Relaxed structures: Cmcm NbB(010) on P31c Ge3N4(10-10)

9 cells of NbB(010) on 2 of Ge3N4(10-10), with [103] along [1-213]; the film is strained by +3.2% and +0.7% in the plane and −0.7% along its normal. The learned potential PET-MAD placed the film on the substrate, for up to three pairs of terminations. DFT then relaxed up to 6 Å on each side of the interface, with the rest of the substrate held and the rest of the film rigid, and the same atoms of each slab alone.

The interface (54 B, 72 Ge, 96 N and 54 Nb atoms), relaxed in r2SCAN+rVV10:
276
Lattice="5.9356 8.2073 0 -5.9356 8.2073 0 0 0 46.08" pbc="T T F"
Ge -0.078 0.799 6.748
Ge -0.078 9.007 6.748
N -4.222 9.271 6.894
N 1.714 9.271 6.894
N 2.252 4.078 7.103
N 2.252 12.286 7.103
N 0.108 7.285 7.329
N 0.108 15.492 7.329
N -1.425 9.942 7.378
N 4.511 9.942 7.378
Ge -3.189 10.674 7.442
Ge 2.747 10.674 7.442
N -2.79 6.63 7.72
N 3.145 6.63 7.72
Ge -4.122 7.738 7.989
Ge 1.814 7.738 7.989
Ge -3.124 4.948 8.565
Ge 2.812 4.948 8.565
Ge -1.187 6.827 8.552
Ge 4.748 6.827 8.552
N -1.338 5.161 9.277
Ge -1.251 9.905 9.291
Ge 4.685 9.905 9.291
N -1.338 13.368 9.277
N -2.868 10.736 9.392
N 3.068 10.736 9.392
N 0.208 2.604 9.799
N -4.238 8.212 9.764
N -1.21 8.18 9.798
N 1.698 8.212 9.764
N 4.726 8.18 9.798
N 0.208 10.812 9.799
N 1.564 5.278 9.941
N 1.564 13.486 9.941
Ge -0.026 4.372 10.278
Ge -4.208 9.935 10.344
Ge 1.727 9.935 10.344
Ge -0.026 12.579 10.278
Ge -4.184 6.816 10.927
Ge 1.751 6.816 10.927
Ge -1.205 7.851 11.571
Ge 4.731 7.851 11.571
N -2.708 6.915 12.005
N 0.26 6.886 11.988
N 3.227 6.915 12.005
N 0.26 15.093 11.988
N -0.373 4.104 12.102
N -0.373 12.311 12.102
N -4.32 9.984 12.174
N 1.616 9.984 12.174
N -1.352 9.433 12.492
N 4.583 9.433 12.492
Ge -0.001 2.436 12.782
Ge -0.001 10.643 12.782
Ge -0.001 5.526 13.206
Ge -0.001 13.734 13.206
Ge -2.968 9.63 13.367
Ge 2.967 9.63 13.367
Ge -2.968 6.54 13.792
Ge 2.967 6.54 13.792
N 1.616 5.329 14.081
N 1.616 13.537 14.081
N -1.352 5.88 14.399
N -1.352 14.088 14.399
N -3.34 8.207 14.471
N 2.595 8.207 14.471
N 0.26 2.811 14.569
N -2.708 10.99 14.585
N 0.26 11.019 14.569
N 3.227 10.99 14.585
Ge 1.762 3.767 15.04
Ge 1.762 11.975 15.04
Ge -1.206 2.712 15.649
Ge -1.206 10.92 15.649
Ge -1.206 5.831 16.232
Ge -1.206 14.039 16.232
Ge -2.968 8.452 16.256
Ge 2.967 8.452 16.256
N -1.352 9.309 16.523
N 4.583 9.309 16.523
N -1.201 4.104 16.841
N 1.767 4.104 16.841
N -2.708 6.717 16.824
N 3.227 6.717 16.824
N -1.201 12.311 16.841
N 1.767 12.311 16.841
N 0.26 6.717 16.857
N 0.26 14.925 16.857
N -4.32 9.309 17.159
N 1.616 9.309 17.159
Ge -0.001 0.245 17.426
Ge -4.173 5.832 17.45
Ge 1.762 5.832 17.45
Ge -0.001 8.452 17.426
Ge 1.762 2.712 18.032
Ge 1.762 10.92 18.032
Ge -1.206 3.767 18.642
Ge -1.206 11.975 18.642
N 0.26 2.782 19.096
N -2.708 11.019 19.113
N 0.26 10.99 19.096
N 3.227 11.019 19.113
N -0.373 8.207 19.21
N 5.563 8.207 19.21
N 1.616 5.88 19.282
N 1.616 14.088 19.282
N -1.352 5.329 19.6
N -1.352 13.537 19.6
Ge -0.001 6.54 19.89
Ge -0.001 14.747 19.89
Ge -0.001 1.423 20.314
Ge -0.001 9.63 20.314
Ge -2.968 5.526 20.475
Ge 2.967 5.526 20.475
Ge -2.968 10.643 20.899
Ge 2.967 10.643 20.899
N -4.32 9.433 21.189
N 1.616 9.433 21.189
N -1.352 9.984 21.507
N 4.583 9.984 21.507
N 2.595 4.104 21.579
N 2.595 12.311 21.579
N -2.708 6.886 21.693
N 0.26 6.915 21.676
N 3.227 6.886 21.693
N 0.26 15.122 21.676
Ge -4.169 7.862 22.162
Ge 1.763 7.873 22.167
Ge -1.211 6.883 22.703
Ge 4.745 6.835 22.767
Ge -1.179 1.776 23.311
Ge -2.957 4.39 23.335
Ge 3.014 4.378 23.358
Ge -1.188 9.941 23.358
N -1.369 5.27 23.506
N 0.298 2.78 23.618
N -1.306 13.443 23.728
N -1.136 8.197 23.928
N 4.869 8.265 23.919
N -2.698 10.846 23.909
N -4.097 8.217 23.979
N 1.879 8.205 23.969
N 0.305 10.836 23.978
N 3.302 10.906 24.162
N 1.656 13.491 24.194
Ge -0.012 4.453 24.341
N 1.676 5.256 24.312
Ge -4.272 10.012 24.361
Ge 0.125 12.584 24.578
Ge 1.716 9.87 24.682
Ge -4.037 6.791 25.221
Ge 1.987 6.86 25.27
Ge -1.158 7.758 25.734
Ge 4.957 7.946 25.732
N 1.334 2.206 26.112
N -0.633 4.235 26.079
N 0.457 7.079 26.297
Ge 3.7 11.088 26.336
N -2.584 6.675 26.376
N 3.492 7.024 26.352
N -1.516 9.48 26.354
N 0.154 12.388 26.448
N 0.499 15.229 26.416
N 2.059 9.906 26.485
N 4.702 9.506 26.697
Ge 1.066 4.046 26.778
Ge -1.367 11.423 26.809
Ge -3.328 9.558 27.066
Nb -1.875 4.958 28.009
Nb -0.496 13.943 28.038
Nb 3.266 8.522 28.094
Nb 1.351 11.182 28.053
Nb 0.035 1.946 28.238
Nb -3.926 7.422 28.194
Nb 0.732 6.693 28.282
Nb 2.809 3.908 28.489
Nb -1.164 9.336 28.522
B 1.742 13.417 29.035
B 0.391 4.346 29.097
B 3.031 6.211 29.147
B -1.528 7.088 29.144
B 5.678 7.964 29.114
B 1.074 8.896 29.129
B 3.689 10.749 29.076
B -0.866 11.65 29.144
B -3.553 9.809 29.209
B -0.901 3.421 29.961
B -2.873 6.157 29.998
B 4.356 7.092 30.004
B 2.389 9.826 30.018
B 0.416 12.572 29.992
B 1.715 5.284 30.107
B -4.871 8.877 30.058
B -0.204 7.967 30.159
B -2.197 10.698 30.178
Nb 2.723 12.107 30.716
Nb 1.395 2.969 30.84
Nb -0.59 5.691 30.791
Nb 2.085 7.554 30.839
Nb -2.556 8.41 30.84
Nb 4.675 9.357 30.783
Nb 0.128 10.297 30.833
Nb -1.883 13.042 30.824
Nb 0.729 14.809 30.766
Nb -0.909 3.429 32.631
Nb 1.735 5.259 32.645
Nb -2.882 6.16 32.637
Nb 4.372 7.085 32.648
Nb -4.873 8.902 32.642
Nb 2.403 9.818 32.643
Nb -2.22 10.728 32.647
Nb 0.425 12.556 32.642
Nb -0.241 7.99 32.657
B 1.405 2.975 33.37
B -0.573 5.71 33.37
B 2.065 7.534 33.37
B -2.552 8.446 33.37
B 4.702 9.358 33.37
B 0.086 10.27 33.37
B 2.724 12.094 33.37
B -1.893 13.006 33.37
B 0.746 14.83 33.37
B 0.086 2.064 34.412
B 2.724 3.888 34.412
B -1.892 4.8 34.412
B 0.746 6.624 34.412
B -3.871 7.536 34.412
B 3.384 8.448 34.412
B -1.233 9.36 34.412
B 1.405 11.184 34.412
B -0.573 13.919 34.412
Nb 0.415 4.343 35.135
Nb 3.053 6.167 35.135
Nb -1.563 7.079 35.135
Nb 5.691 7.991 35.135
Nb 1.075 8.903 35.135
Nb -3.542 9.815 35.135
Nb 3.713 10.727 35.135
Nb -0.904 11.639 35.135
Nb 1.734 13.463 35.135
Nb 0.086 2.061 36.958
Nb 2.724 3.885 36.958
Nb -1.893 4.797 36.958
Nb 0.745 6.62 36.958
Nb -3.871 7.532 36.958
Nb 3.383 8.444 36.958
Nb -1.233 9.356 36.958
Nb 1.405 11.18 36.958
Nb -0.574 13.916 36.958
B 0.415 4.341 37.69
B 3.053 6.165 37.69
B -1.564 7.077 37.69
B 5.691 7.989 37.69
B 1.074 8.901 37.69
B -3.542 9.813 37.69
B 3.712 10.725 37.69
B -0.904 11.637 37.69
B 1.734 13.46 37.69
B -0.904 3.427 38.679
B 1.734 5.251 38.679
B -2.883 6.163 38.679
B 4.372 7.075 38.679
B -0.245 7.987 38.679
B -4.861 8.899 38.679
B 2.393 9.81 38.679
B -2.223 10.722 38.679
B 0.415 12.546 38.679
Nb 1.402 2.973 39.38
Nb -0.577 5.708 39.38
Nb 2.062 7.532 39.38
Nb -2.555 8.444 39.38
Nb 4.7 9.356 39.38
Nb 0.083 10.268 39.38
Nb 2.721 12.092 39.38
Nb -1.896 13.004 39.38
Nb 0.743 14.828 39.38

The strained slab of Cmcm NbB(010) alone (54 B and 54 Nb atoms), relaxed in r2SCAN+rVV10:
108
Lattice="5.9356 8.2073 0 -5.9356 8.2073 0 0 0 24" pbc="T T F"
Nb 0.109 2.03 6.449
Nb 2.747 3.853 6.449
Nb -1.869 4.765 6.449
Nb 0.769 6.589 6.449
Nb -3.848 7.501 6.449
Nb 3.407 8.413 6.449
Nb -1.21 9.325 6.449
Nb 1.428 11.149 6.449
Nb -0.55 13.885 6.449
B 0.439 4.309 7.188
B 3.077 6.133 7.188
B -1.539 7.045 7.188
B 5.715 7.957 7.188
B 1.099 8.869 7.188
B -3.518 9.781 7.188
B 3.736 10.693 7.188
B -0.88 11.605 7.188
B 1.758 13.429 7.188
B -0.88 3.398 8.144
B 1.758 5.222 8.144
B -2.858 6.133 8.144
B 4.396 7.045 8.144
B -0.22 7.957 8.144
B -4.837 8.869 8.144
B 2.418 9.781 8.144
B -2.199 10.693 8.144
B 0.439 12.517 8.144
Nb 1.429 2.942 8.904
Nb -0.55 5.678 8.904
Nb 2.088 7.502 8.904
Nb -2.528 8.413 8.904
Nb 4.726 9.325 8.904
Nb 0.11 10.237 8.904
Nb 2.748 12.061 8.904
Nb -1.869 12.973 8.904
Nb 0.769 14.797 8.904
Nb -0.88 3.398 10.758
Nb 1.758 5.221 10.758
Nb -2.858 6.133 10.758
Nb 4.396 7.045 10.758
Nb -0.22 7.957 10.758
Nb -4.837 8.869 10.758
Nb 2.418 9.781 10.758
Nb -2.199 10.693 10.758
Nb 0.439 12.517 10.758
B 1.429 2.941 11.481
B -0.55 5.677 11.481
B 2.088 7.501 11.481
B -2.528 8.413 11.481
B 4.726 9.325 11.481
B 0.11 10.237 11.481
B 2.748 12.061 11.481
B -1.869 12.973 11.481
B 0.769 14.796 11.481
B 0.11 2.031 12.522
B 2.748 3.855 12.522
B -1.868 4.767 12.522
B 0.769 6.59 12.522
B -3.847 7.502 12.522
B 3.408 8.414 12.522
B -1.209 9.326 12.522
B 1.429 11.15 12.522
B -0.55 13.886 12.522
Nb 0.439 4.31 13.245
Nb 3.077 6.134 13.245
Nb -1.539 7.046 13.245
Nb 5.715 7.958 13.245
Nb 1.099 8.87 13.245
Nb -3.518 9.782 13.245
Nb 3.737 10.694 13.245
Nb -0.88 11.605 13.245
Nb 1.758 13.429 13.245
Nb 0.11 2.027 15.069
Nb 2.748 3.851 15.069
Nb -1.869 4.763 15.069
Nb 0.769 6.587 15.069
Nb -3.847 7.499 15.069
Nb 3.407 8.411 15.069
Nb -1.209 9.323 15.069
Nb 1.429 11.147 15.069
Nb -0.55 13.883 15.069
B 0.439 4.308 15.8
B 3.077 6.132 15.8
B -1.54 7.044 15.8
B 5.715 7.956 15.8
B 1.098 8.867 15.8
B -3.518 9.779 15.8
B 3.736 10.691 15.8
B -0.88 11.603 15.8
B 1.758 13.427 15.8
B -0.88 3.394 16.79
B 1.758 5.218 16.79
B -2.859 6.129 16.79
B 4.396 7.041 16.79
B -0.221 7.953 16.79
B -4.838 8.865 16.79
B 2.417 9.777 16.79
B -2.199 10.689 16.79
B 0.439 12.513 16.79
Nb 1.426 2.939 17.491
Nb -0.553 5.675 17.491
Nb 2.085 7.499 17.491
Nb -2.531 8.411 17.491
Nb 4.723 9.323 17.491
Nb 0.107 10.235 17.491
Nb 2.745 12.059 17.491
Nb -1.872 12.97 17.491
Nb 0.766 14.794 17.491
